Relaxed structures from a DFT study of a Ga dangling bond (backed by two As and one O) near the interface of Al2O3 on Ga-terminated GaAs(001)

They can include metastable forms and reference structures, such as a clean host or a free molecule. Learned potentials proposed many of the starting structures, and made any amorphous part.

A reaction's end (Al56As48FGa56H2O95, net moment 1 μB), relaxed in r2SCAN:
258
Lattice="11.3358 0 0 0 11.3358 0 -0.0466 0.1965 31.2178" pbc="T T T"
O 1.757 4.107 0.248
Ga 8.633 8.676 0.151
Ga 2.602 8.757 0.244
Ga 8.147 2.732 0.253
Ga 5.785 5.498 0.32
Ga 0.164 11.129 0.382
Ga 5.248 0.46 0.492
Ga 2.864 2.908 0.983
As 9.761 4.315 1.415
As 1.252 7.119 1.478
As 7.041 7.263 1.493
As 4.087 10.047 1.713
As 9.852 10.009 1.766
As 1.329 1.345 1.928
As 6.952 1.447 1.875
As 4.37 4.437 1.963
Ga 8.444 5.759 2.941
Ga 11.189 2.981 2.989
Ga 2.689 5.827 3.049
Ga 5.596 8.604 3.014
Ga 11.301 8.504 3.065
Ga 8.431 0.043 3.212
Ga 5.704 2.962 3.335
Ga 2.783 11.342 3.31
As 9.837 1.56 4.511
As 1.317 4.338 4.457
As 9.84 7.123 4.47
As 4.153 7.22 4.472
As 6.988 9.95 4.544
As 4.203 1.508 4.622
As 7.126 4.433 4.581
As 1.311 9.921 4.587
Ga 11.249 0.096 5.919
Ga 2.729 2.941 5.946
Ga 11.263 5.74 5.917
Ga 5.582 5.797 5.907
Ga 8.437 8.537 5.928
Ga 5.618 0.072 5.996
Ga 8.467 2.95 5.982
Ga 2.776 8.573 5.983
As 4.18 4.362 7.33
As 9.845 9.998 7.328
As 1.332 1.494 7.359
As 7.036 1.522 7.372
As 9.876 4.344 7.389
As 1.342 7.153 7.362
As 7 7.165 7.369
As 4.182 10 7.389
Ga 2.758 0.082 8.79
Ga 8.454 0.083 8.76
Ga 5.587 2.936 8.767
Ga 11.263 2.907 8.792
Ga 8.423 5.742 8.784
Ga 2.778 5.763 8.771
Ga 5.603 8.592 8.798
Ga 11.27 8.601 8.771
As 4.187 1.502 10.183
As 9.851 1.479 10.211
As 1.362 4.334 10.154
As 7.006 4.33 10.214
As 4.171 7.19 10.209
As 9.834 7.185 10.176
As 1.351 10 10.227
As 7.041 10.02 10.174
Ga 11.29 5.767 11.543
Ga 5.63 0.086 11.59
Ga 2.747 2.915 11.57
Ga 8.399 2.864 11.627
Ga 5.602 5.788 11.617
Ga 8.43 8.605 11.609
Ga 11.28 0.093 11.653
Ga 2.769 8.59 11.679
As 4.142 4.344 12.949
As 9.889 4.315 12.916
As 1.373 1.535 13.048
As 1.32 7.126 13.047
As 6.98 7.254 13.041
As 4.251 10.035 13.039
As 6.986 1.456 13.097
As 9.869 9.975 13.05
Ga 8.482 5.762 14.236
Ga 2.881 0.165 14.429
Ga 5.484 2.946 14.396
Ga 11.27 2.985 14.433
Ga 2.77 5.699 14.441
Ga 11.302 8.589 14.495
Ga 8.426 11.314 14.494
Ga 5.541 8.608 14.596
As 6.988 4.442 15.566
As 9.866 1.491 15.793
As 9.829 7.044 15.816
As 1.579 9.97 15.77
As 1.352 4.314 15.949
As 3.997 7.184 15.893
As 4.116 1.647 15.982
As 7.081 9.954 16.085
Ga 8.219 2.897 16.879
Ga 0.22 0.194 16.964
Ga 5.619 5.813 17.038
Ga 5.809 0.4 17.218
Ga 0.16 5.982 17.313
Ga 8.207 8.019 17.34
Ga 2.377 2.723 17.595
Ga 2.647 8.581 17.675
O 6.989 1.785 17.876
O 6.666 7.153 17.944
O 0.901 7.684 17.893
H 5.035 4.743 18.032
O 1.285 1.24 18.178
O 8.704 3.703 18.442
O 11.163 10.412 18.418
O 4.317 8.401 18.634
O 4.785 11.235 18.684
Al 11.105 8.706 18.804
O 11.252 5.092 18.916
O 9.428 8.008 18.855
O 2.825 3.889 18.989
O 2.315 9.983 19.208
Al 7.543 2.437 19.491
Al 5.821 7.624 19.532
Al 1.116 11.295 19.547
Al 10.029 3.879 19.665
Al 4.017 9.755 19.78
Al 5.21 0.792 20.103
O 6.391 3.784 20.073
Al 4.389 4.05 20.067
Al 1.385 4.757 20.113
O 4.923 6.065 20.206
O 6.922 0.76 20.31
O 9.134 2.31 20.297
O 0.342 3.173 20.334
O 1.884 6.605 20.27
O 7.345 6.915 20.395
O 6.077 9.312 20.43
Al 8.884 7.692 20.577
O -0.015 8.603 20.582
O 4.354 2.236 20.684
Al 7.239 5.203 20.799
O 10.898 11.286 20.764
O 9.052 4.917 20.851
O 1.86 0.888 20.989
Al 3.469 6.699 21.027
O 8.741 9.372 21.111
O 3.834 8.45 21.154
Al 7.336 10.507 21.199
O 4.281 11.019 21.179
Al 9.74 1.132 21.345
O 3.087 4.661 21.259
Al 0.579 7.078 21.402
O 0.318 5.295 21.646
Al 10.41 9.807 21.586
Al 0.901 2.213 21.655
Al 3.388 1.194 21.819
O 9.894 7.138 22.043
O 8.57 0.251 22.223
Al 5.023 9.283 22.238
Al 9.999 5.263 22.387
O 6.768 5.214 22.517
O 10.773 1.851 22.609
O 2.176 2.741 22.799
O 6.473 10.335 22.837
O 3.552 6.553 22.901
Al 2.99 4.485 23.017
O 1.058 7.687 23.012
O 6.04 7.878 23.024
O 6.68 2.112 23.254
O 9.025 3.857 23.304
Al 5.398 6.19 23.312
O 10.758 9.696 23.32
O 3.992 0.854 23.455
Al 7.235 3.798 23.499
O 4.64 4.369 23.603
O 3.726 9.408 23.596
Al 7.665 0.355 23.756
Al 10.653 7.621 23.823
Al 2.657 7.918 23.783
Al 9.849 2.461 23.994
O 10.641 5.826 24.02
Al 7.14 8.868 24.079
O 1.494 0.692 24.263
Al 5.342 1.623 24.271
O 2.049 4.44 24.548
Al 0.384 10.674 24.47
Al 3.083 10.896 24.453
Al 1.548 2.575 24.597
O 8.252 10.195 24.561
O 8.775 7.813 24.676
O 8.769 1.402 24.841
O 11.172 3.096 24.933
O 1.765 9.699 25.025
O 6.817 4.208 25.149
O 5.299 6.285 25.066
O 6.427 0.505 25.209
Al 5.006 4.454 25.394
Al 10.868 4.806 25.398
O 4.681 2.648 25.515
O 2.339 7.19 25.46
Al 9.483 9.387 25.502
O 11.022 8.176 25.566
O 6.113 8.961 25.615
O 10.615 10.783 25.827
O 3.988 11.394 25.934
Al 2.253 5.467 26.004
Al 1.338 8.461 26.227
O 9.382 5.145 26.317
Al 5.852 7.337 26.329
Al 7.8 1.163 26.427
O 2.027 2.292 26.362
Al 5.652 10.53 26.373
Al 8.957 7.096 26.493
Al 3.705 1.727 26.599
O 3.759 4.863 26.641
Al 7.605 4.564 26.704
O 0.633 5.262 26.719
O 7.333 6.506 26.813
O 7.933 2.79 27.055
O 8.872 8.914 27.092
O 4.614 7.229 27.574
Al 10.535 11.093 27.554
O 6.689 11.485 27.606
O 9.085 0.696 27.812
Al 0.854 2.319 27.75
O 6.057 4.524 27.797
O 2.079 9.004 27.765
O 4.814 9.835 27.841
O 10.668 3.194 27.859
O 9.943 6.918 27.988
O 0.671 0.579 28.072
Al 10.405 5.174 28.083
O 4.334 1.658 28.221
Al 4.516 5.535 28.255
Al 3.744 8.522 28.386
Al 9.041 2.654 28.452
O 10.999 9.703 28.516
O 8.648 4.512 28.771
Al 9.648 8.543 28.759
Al 4.788 11.293 28.786
Al 1.409 10.337 28.928
O 1.863 2.857 29.095
O 3.042 5.393 29.117
Al 7.659 11.452 29.218
Al 6.961 4.855 29.288
O 2.99 11.285 29.308
Al 3.114 1.72 29.531
O 0.104 5.355 29.57
O 5.697 6.039 29.726
O 8.407 9.837 29.713
Al 1.716 4.585 29.788
O 8.206 1.825 29.861
O 3.555 8.468 30.071
O 5.974 11.418 30.088
F 10.632 2.668 30.405
O 9.768 7.715 30.466
H 10.855 1.746 30.657
O 1.174 10.055 30.711
O 6.886 4.214 30.921
O 3.922 1.963 31.056
Ga 10.833 6.236 31.133

A reaction's end (Al56As48FGa56H2O95, net moment 1 μB), relaxed in r2SCAN:
258
Lattice="11.3358 0 0 0 11.3358 0 -0.0466 0.1965 31.2178" pbc="T T T"
Ga 8.164 2.539 0.115
Ga 8.65 8.692 0.141
O 1.756 4.118 0.241
Ga 2.605 8.835 0.237
H 9.683 2.877 0.294
Ga 5.872 5.457 0.358
Ga 0.172 11.182 0.416
Ga 5.259 0.458 0.477
Ga 2.89 2.934 0.959
As 1.296 7.191 1.491
As 7.051 7.3 1.501
As 10.005 4.651 1.68
As 4.085 10.09 1.725
As 9.851 10.052 1.751
As 1.326 1.402 1.907
As 6.947 1.475 1.858
As 4.385 4.456 1.964
Ga 8.442 5.913 3.047
Ga 5.601 8.649 3.017
Ga 11.262 3.028 3.079
Ga 2.722 5.874 3.052
Ga 11.309 8.564 3.068
Ga 8.429 0.086 3.197
Ga 2.774 0.066 3.302
Ga 5.718 2.991 3.33
As 9.843 1.595 4.515
As 1.381 4.396 4.509
As 9.873 7.229 4.543
As 4.176 7.258 4.483
As 4.215 1.545 4.623
As 7.137 4.468 4.587
As 1.326 9.969 4.593
As 7.004 9.992 4.55
Ga 11.262 0.139 5.928
Ga 5.601 5.831 5.92
Ga 11.287 5.788 5.944
Ga 5.626 0.108 5.996
Ga 2.775 2.98 5.98
Ga 8.482 2.989 5.991
Ga 2.789 8.613 5.986
Ga 8.449 8.617 5.977
As 1.351 1.532 7.367
As 7.046 1.557 7.375
As 4.212 4.403 7.359
As 9.892 4.38 7.396
As 1.365 7.198 7.38
As 7.016 7.204 7.381
As 4.196 10.033 7.395
As 9.865 10.06 7.363
Ga 2.77 0.111 8.797
Ga 8.462 0.132 8.78
Ga 11.277 2.939 8.799
Ga 5.609 2.966 8.784
Ga 2.795 5.798 8.786
Ga 8.436 5.774 8.792
Ga 5.613 8.623 8.808
Ga 11.285 8.637 8.788
As 4.202 1.528 10.188
As 9.865 1.515 10.224
As 1.377 4.363 10.159
As 7.027 4.359 10.226
As 4.186 7.22 10.222
As 9.848 7.213 10.182
As 1.367 10.031 10.239
As 7.053 10.05 10.18
Ga 11.3 5.79 11.548
Ga 5.639 0.108 11.596
Ga 2.756 2.936 11.574
Ga 8.412 2.891 11.641
Ga 5.613 5.811 11.625
Ga 8.439 8.629 11.613
Ga 11.289 0.117 11.661
Ga 2.779 8.614 11.691
As 9.904 4.337 12.923
As 4.153 4.361 12.951
As 1.329 7.143 13.049
As 6.991 7.273 13.044
As 4.263 10.055 13.045
As 6.997 1.474 13.102
As 1.383 1.554 13.052
As 9.879 9.993 13.053
Ga 8.491 5.777 14.237
Ga 2.885 0.177 14.433
Ga 5.489 2.959 14.399
Ga 11.279 2.998 14.439
Ga 2.776 5.711 14.441
Ga 11.307 8.6 14.497
Ga 8.433 11.326 14.498
Ga 5.549 8.621 14.596
As 6.997 4.452 15.562
As 9.874 1.501 15.795
As 9.838 7.051 15.816
As 1.585 9.976 15.768
As 4.004 7.195 15.885
As 4.122 1.654 15.983
As 1.364 4.319 15.952
As 7.09 9.958 16.085
Ga 8.22 2.901 16.876
Ga 0.221 0.191 16.964
Ga 5.618 5.816 17.028
Ga 5.811 0.397 17.213
Ga 0.162 5.976 17.314
Ga 8.209 8.015 17.339
Ga 2.38 2.715 17.596
Ga 2.645 8.577 17.673
O 6.991 1.782 17.865
O 6.666 7.152 17.938
O 0.904 7.677 17.89
H 5.03 4.747 18.015
O 1.288 1.231 18.178
O 8.698 3.701 18.442
O 11.163 10.4 18.411
O 4.311 8.383 18.628
O 4.78 11.226 18.674
Al 11.104 8.694 18.803
O 11.25 5.081 18.913
O 9.43 7.988 18.851
O 2.827 3.879 18.987
O 2.316 9.971 19.205
Al 7.539 2.423 19.484
Al 5.816 7.605 19.527
Al 1.115 11.28 19.545
Al 10.026 3.866 19.661
Al 4.021 9.739 19.774
Al 5.204 0.78 20.096
O 6.382 3.766 20.066
Al 4.381 4.037 20.075
Al 1.382 4.742 20.113
O 4.911 6.045 20.205
O 6.917 0.743 20.294
O 9.133 2.29 20.283
O 0.34 3.157 20.326
O 1.876 6.59 20.27
O 7.338 6.892 20.387
O 6.071 9.293 20.408
Al 8.881 7.664 20.57
O -0.02 8.585 20.579
O 4.346 2.222 20.683
O 9.045 4.896 20.85
Al 7.233 5.181 20.797
O 10.896 11.264 20.758
O 1.853 0.874 20.988
Al 3.46 6.686 21.028
O 3.833 8.435 21.147
O 8.733 9.343 21.097
Al 7.329 10.481 21.176
O 4.279 11.004 21.17
Al 9.736 1.111 21.333
O 3.072 4.641 21.261
Al 0.571 7.059 21.403
O 0.313 5.272 21.645
Al 10.397 9.787 21.58
Al 0.895 2.201 21.652
Al 3.383 1.172 21.813
O 9.89 7.113 22.038
O 8.565 0.219 22.197
Al 5.014 9.262 22.239
Al 9.994 5.237 22.386
O 6.753 5.191 22.512
O 10.765 1.834 22.598
O 2.158 2.727 22.808
O 6.467 10.311 22.816
O 3.536 6.54 22.9
Al 2.964 4.472 23.02
O 1.049 7.66 23.015
O 6.031 7.853 23.015
O 6.667 2.097 23.236
O 9.017 3.835 23.299
Al 5.381 6.167 23.309
O 10.748 9.664 23.311
O 3.978 0.832 23.448
Al 7.227 3.778 23.495
O 4.618 4.353 23.597
O 3.72 9.387 23.595
Al 7.652 0.311 23.725
Al 10.645 7.591 23.82
Al 2.642 7.9 23.798
Al 9.838 2.436 23.985
O 10.636 5.796 24.018
Al 7.135 8.823 24.077
O 1.483 0.664 24.27
Al 5.335 1.6 24.254
Al 3.068 10.874 24.448
O 8.238 10.157 24.55
Al 0.373 10.641 24.462
Al 1.534 2.553 24.604
O 2.023 4.427 24.554
O 8.762 7.775 24.667
O 8.761 1.352 24.794
O 11.153 3.061 24.947
O 1.755 9.657 25.01
O 6.803 4.203 25.14
O 5.277 6.268 25.064
O 6.41 0.465 25.175
Al 4.995 4.431 25.383
Al 10.871 4.78 25.398
O 4.68 2.622 25.504
O 2.325 7.157 25.475
Al 9.468 9.35 25.496
O 11.008 8.131 25.568
O 6.101 8.923 25.609
O 10.601 10.734 25.81
O 3.973 11.371 25.926
Al 2.245 5.432 26.025
Al 1.321 8.432 26.231
O 9.386 5.108 26.318
Al 5.845 7.302 26.333
Al 7.794 1.103 26.373
O 2.03 2.298 26.362
Al 5.627 10.494 26.352
Al 8.951 7.054 26.494
Al 3.699 1.707 26.589
O 3.762 4.831 26.642
Al 7.596 4.528 26.705
O 0.623 5.205 26.742
O 7.324 6.464 26.807
O 7.925 2.743 26.97
O 8.857 8.866 27.082
Al 10.551 11.074 27.535
O 4.627 7.19 27.601
O 6.677 11.429 27.564
O 9.083 0.655 27.724
Al 0.856 2.264 27.762
O 6.054 4.474 27.816
O 2.068 8.969 27.767
O 4.785 9.8 27.822
O 0.747 0.506 27.939
O 10.664 3.121 27.966
O 9.918 6.876 28.006
Al 10.371 5.125 28.103
O 4.326 1.624 28.212
Al 4.518 5.489 28.265
Al 9.001 2.56 28.369
Al 3.729 8.485 28.386
O 10.992 9.677 28.498
O 8.625 4.446 28.712
Al 9.64 8.524 28.743
Al 4.753 11.249 28.779
Al 1.396 10.33 28.909
O 1.846 2.821 29.114
O 3.014 5.376 29.087
Al 7.617 11.38 29.162
Al 6.971 4.792 29.304
O 2.984 11.268 29.323
Al 3.118 1.701 29.529
O 0.076 5.324 29.594
O 8.066 1.756 29.704
O 8.385 9.791 29.683
Al 1.701 4.563 29.774
O 5.691 5.95 29.763
O 3.537 8.48 30.074
O 5.946 11.355 30.074
F 10.722 0.919 30.236
O 9.801 7.739 30.469
O 1.157 10.117 30.71
O 3.94 1.976 31.042
O 7.044 4.226 30.973
Ga 10.911 6.32 31.122

A reaction's end (Al56As48FGa56H2O95, net moment 1 μB), relaxed in r2SCAN under constraints:
258
Lattice="11.3358 0 0 0 11.3358 0 -0.0466 0.1965 31.2178" pbc="T T T"
Ga 8.64 8.691 0.137
Ga 8.346 2.689 0.227
O 1.749 4.091 0.235
Ga 2.604 8.819 0.263
Ga 5.884 5.446 0.359
Ga 5.289 0.497 0.48
Ga 0.3 11.116 0.652
Ga 2.915 2.946 0.959
As 9.807 4.422 1.498
As 1.269 7.169 1.482
As 7.062 7.293 1.504
As 4.108 10.101 1.719
As 6.982 1.52 1.85
As 9.828 10.038 1.78
As 1.391 1.432 2.007
As 4.396 4.464 1.981
Ga 11.205 3.067 3.038
Ga 8.485 5.847 2.991
Ga 5.608 8.641 3.016
Ga 2.715 5.877 3.053
Ga 11.307 8.536 3.086
Ga 8.41 0.112 3.217
Ga 5.728 2.982 3.343
Ga 2.829 0.043 3.354
As 9.854 1.598 4.517
As 1.36 4.391 4.487
As 9.864 7.189 4.527
As 4.178 7.255 4.482
As 7.147 4.47 4.583
As 1.332 9.955 4.599
As 7.005 9.986 4.553
As 4.237 1.546 4.656
Ga 11.266 0.134 5.927
Ga 5.607 5.826 5.915
Ga 11.289 5.78 5.944
Ga 5.642 0.098 6.018
Ga 2.757 2.979 5.972
Ga 8.482 2.986 5.989
Ga 2.793 8.601 5.994
Ga 8.453 8.596 5.963
As 4.207 4.399 7.349
As 1.349 1.527 7.369
As 7.058 1.554 7.385
As 9.893 4.375 7.398
As 1.365 7.188 7.383
As 7.017 7.199 7.38
As 4.198 10.027 7.401
As 9.866 10.046 7.352
Ga 2.772 0.108 8.798
Ga 8.471 0.121 8.78
Ga 11.276 2.934 8.801
Ga 5.606 2.963 8.779
Ga 2.798 5.791 8.787
Ga 8.437 5.77 8.792
Ga 5.616 8.616 8.811
Ga 11.286 8.633 8.785
As 4.203 1.526 10.188
As 9.867 1.508 10.227
As 1.378 4.357 10.16
As 7.024 4.355 10.223
As 4.187 7.215 10.224
As 9.849 7.21 10.182
As 1.367 10.027 10.238
As 7.056 10.045 10.18
Ga 11.3 5.787 11.547
Ga 5.641 0.105 11.595
Ga 2.757 2.932 11.574
Ga 8.411 2.886 11.638
Ga 5.614 5.807 11.625
Ga 8.44 8.625 11.613
Ga 11.292 0.113 11.663
Ga 2.78 8.611 11.689
As 9.903 4.333 12.921
As 4.153 4.359 12.952
As 1.329 7.141 13.049
As 6.992 7.271 13.044
As 4.263 10.054 13.044
As 6.996 1.472 13.102
As 1.384 1.552 13.053
As 9.879 9.991 13.054
Ga 8.491 5.775 14.236
Ga 2.887 0.176 14.433
Ga 5.489 2.957 14.399
Ga 11.279 2.997 14.437
Ga 2.776 5.709 14.44
Ga 11.308 8.599 14.496
Ga 8.433 11.325 14.497
Ga 5.549 8.62 14.595
As 6.997 4.452 15.562
As 9.873 1.501 15.794
As 9.836 7.051 15.815
As 1.585 9.977 15.769
As 4.004 7.195 15.885
As 4.122 1.654 15.984
As 1.362 4.32 15.951
As 7.089 9.959 16.084
Ga 8.219 2.901 16.876
Ga 0.22 0.193 16.962
Ga 5.618 5.816 17.027
Ga 5.81 0.398 17.212
Ga 0.161 5.978 17.312
Ga 8.207 8.017 17.337
Ga 2.378 2.718 17.595
Ga 2.645 8.578 17.669
O 6.99 1.783 17.867
O 6.664 7.153 17.937
O 0.904 7.679 17.889
H 5.029 4.748 18.017
O 1.287 1.234 18.178
O 8.696 3.703 18.441
O 11.161 10.403 18.411
O 4.31 8.388 18.628
O 4.78 11.227 18.674
O 9.429 7.991 18.849
Al 11.103 8.696 18.8
O 11.247 5.085 18.913
O 2.823 3.883 18.989
O 2.313 9.975 19.206
Al 7.537 2.428 19.484
Al 5.813 7.61 19.524
Al 1.113 11.284 19.544
Al 10.023 3.872 19.661
Al 4.017 9.743 19.774
Al 5.203 0.784 20.094
O 6.381 3.771 20.067
Al 4.38 4.042 20.073
Al 1.38 4.746 20.11
O 4.911 6.049 20.203
O 6.915 0.748 20.296
O 9.129 2.298 20.287
O 0.336 3.162 20.326
O 1.877 6.594 20.268
O 7.335 6.899 20.387
O 6.069 9.297 20.413
Al 8.879 7.669 20.568
O -0.021 8.589 20.577
O 4.345 2.226 20.68
O 9.041 4.904 20.848
Al 7.227 5.189 20.796
O 10.895 11.27 20.757
O 1.851 0.879 20.988
Al 3.46 6.688 21.029
O 3.831 8.437 21.148
O 8.731 9.35 21.093
Al 7.328 10.486 21.176
O 4.277 11.008 21.169
Al 9.734 1.117 21.333
O 3.074 4.647 21.264
Al 0.572 7.064 21.399
O 0.31 5.28 21.642
Al 10.395 9.791 21.575
Al 0.894 2.206 21.651
Al 3.383 1.176 21.81
O 9.886 7.121 22.039
O 8.564 0.224 22.198
Al 5.017 9.264 22.235
Al 9.991 5.245 22.382
O 6.746 5.199 22.511
O 10.763 1.84 22.598
O 2.154 2.734 22.808
O 6.468 10.316 22.818
O 3.534 6.545 22.902
Al 2.963 4.478 23.023
O 1.048 7.667 23.011
O 6.029 7.858 23.021
O 6.666 2.108 23.238
O 9.014 3.844 23.299
Al 5.377 6.173 23.317
O 10.743 9.669 23.308
O 3.979 0.842 23.446
Al 7.224 3.79 23.496
O 4.614 4.361 23.607
O 3.724 9.393 23.592
Al 7.649 0.32 23.724
Al 10.644 7.597 23.815
Al 2.641 7.909 23.795
Al 9.834 2.442 23.982
O 10.636 5.804 24.015
Al 7.13 8.835 24.081
O 1.484 0.669 24.261
Al 5.332 1.613 24.254
Al 0.377 10.646 24.448
Al 3.072 10.881 24.441
Al 1.528 2.558 24.601
O 2.017 4.429 24.556
O 8.237 10.168 24.554
O 8.76 7.786 24.67
O 8.76 1.358 24.793
O 11.147 3.066 24.948
O 1.757 9.66 24.997
O 6.8 4.223 25.136
O 5.267 6.278 25.072
O 6.405 0.474 25.174
Al 4.992 4.441 25.396
Al 10.864 4.787 25.394
O 4.674 2.631 25.508
O 2.32 7.165 25.475
Al 9.472 9.359 25.489
O 11.007 8.139 25.562
O 6.098 8.936 25.614
O 10.619 10.738 25.807
O 3.967 11.377 25.926
Al 2.234 5.441 26.024
Al 1.318 8.443 26.223
O 9.38 5.123 26.311
Al 5.838 7.315 26.338
Al 7.788 1.109 26.369
O 2.014 2.282 26.363
Al 5.624 10.506 26.357
Al 8.949 7.069 26.493
Al 3.692 1.711 26.588
O 3.746 4.838 26.646
Al 7.59 4.55 26.704
O 0.614 5.207 26.741
O 7.322 6.485 26.807
O 7.903 2.754 26.954
O 8.872 8.889 27.085
Al 10.533 11.065 27.527
O 4.616 7.206 27.604
O 6.674 11.443 27.567
O 9.081 0.667 27.71
Al 0.84 2.287 27.759
O 6.032 4.487 27.793
O 2.052 8.997 27.759
O 4.778 9.815 27.827
O 0.682 0.542 28.025
O 10.644 3.136 27.969
O 9.92 6.89 28
Al 10.365 5.139 28.1
O 4.321 1.636 28.21
Al 4.496 5.505 28.267
Al 8.97 2.589 28.353
Al 3.712 8.502 28.379
O 10.985 9.695 28.529
O 8.596 4.466 28.686
Al 9.639 8.527 28.754
Al 4.746 11.263 28.784
Al 1.388 10.346 28.928
O 1.842 2.842 29.102
O 2.984 5.411 29.08
Al 7.612 11.415 29.174
Al 6.938 4.768 29.296
O 2.969 11.287 29.315
Al 3.112 1.722 29.525
O 0.054 5.319 29.599
O 8.113 1.78 29.72
O 8.39 9.82 29.692
Al 1.686 4.581 29.776
O 5.663 5.932 29.763
O 3.498 8.509 30.062
O 5.945 11.38 30.072
F 10.774 1.273 30.487
O 9.783 7.731 30.472
O 1.149 10.165 30.741
H 10.077 1.928 30.956
O 3.938 1.986 31.037
O 7.025 4.204 30.958
Ga 10.843 6.261 31.159
